Relaxed structures: Ta2CSb2

Sheets with different numbers of (0001) layers were taken from layered Ta2CSb2, stacked as in the bulk. Indices refer to the conventional cell of the ordered crystal (R-3m). Each sheet stands free in vacuum, and its atoms and in-plane lattice relaxed.

A sheet of Ta2CSb2 (R-3m), 1 layer, relaxed in r2SCAN+D3(BJ):
5
Lattice="3.2288 0 0 -1.6144 2.7962 0 0 0 20.002" pbc="T T F"
Sb 0 1.864 6.546
Ta 1.614 0.932 8.844
C 0 0 10.001
Ta 0 1.864 11.157
Sb 1.614 0.932 13.456

A sheet of Ta2CSb2 (R-3m), 1 layer, relaxed in rVV10:
5
Lattice="3.2747 0 0 -1.6374 2.836 0 0 0 20.002" pbc="T T F"
Sb 0 1.891 6.493
Ta 1.637 0.945 8.837
C 0 0 10.001
Ta 0 1.891 11.165
Sb 1.637 0.945 13.509

A sheet of Ta2CSb2 (R-3m), 2 layers, relaxed in r2SCAN+D3(BJ):
10
Lattice="3.227 0 0 -1.6135 2.7947 0 0 0 30.8549" pbc="T T F"
Sb 0 1.863 6.607
Ta 1.614 0.932 8.911
C 0 0 10.065
Ta 0 1.863 11.22
Sb 1.614 0.932 13.525
Sb 0 0 17.33
Ta 0 1.863 19.635
C 1.614 0.932 20.79
Ta 0 0 21.944
Sb 0 1.863 24.247

A sheet of Ta2CSb2 (R-3m), 2 layers, relaxed in rVV10:
10
Lattice="3.2759 0 0 -1.6379 2.837 0 0 0 30.8549" pbc="T T F"
Sb 0 1.891 6.489
Ta 1.638 0.946 8.836
C 0 0 9.998
Ta 0 1.891 11.159
Sb 1.638 0.946 13.511
Sb 0 0 17.344
Ta 0 1.891 19.695
C 1.638 0.946 20.857
Ta 0 0 22.019
Sb 0 1.891 24.366

A sheet of Ta2CSb2 (R-3m), 3 layers, relaxed in r2SCAN+D3(BJ):
15
Lattice="3.2268 0 0 -1.6134 2.7945 0 0 0 41.7078" pbc="T T F"
Sb 0 1.863 6.673
Ta 1.613 0.931 8.976
C 0 0 10.131
Ta 0 1.863 11.286
Sb 1.613 0.931 13.59
Sb 0 0 17.395
Ta 0 1.863 19.701
C 1.613 0.931 20.854
Ta 0 0 22.007
Sb 0 1.863 24.313
Sb 1.613 0.931 28.118
Ta 0 0 30.421
C 0 1.863 31.576
Ta 1.613 0.931 32.732
Sb 0 0 35.034

A sheet of Ta2CSb2 (R-3m), 3 layers, relaxed in rVV10:
15
Lattice="3.2765 0 0 -1.6383 2.8375 0 0 0 41.7078" pbc="T T F"
Sb 0 1.892 6.487
Ta 1.638 0.946 8.834
C 0 0 9.996
Ta 0 1.892 11.157
Sb 1.638 0.946 13.507
Sb 0 0 17.343
Ta 0 1.892 19.693
C 1.638 0.946 20.854
Ta 0 0 22.015
Sb 0 1.892 24.365
Sb 1.638 0.946 28.201
Ta 0 0 30.551
C 0 1.892 31.712
Ta 1.638 0.946 32.874
Sb 0 0 35.221
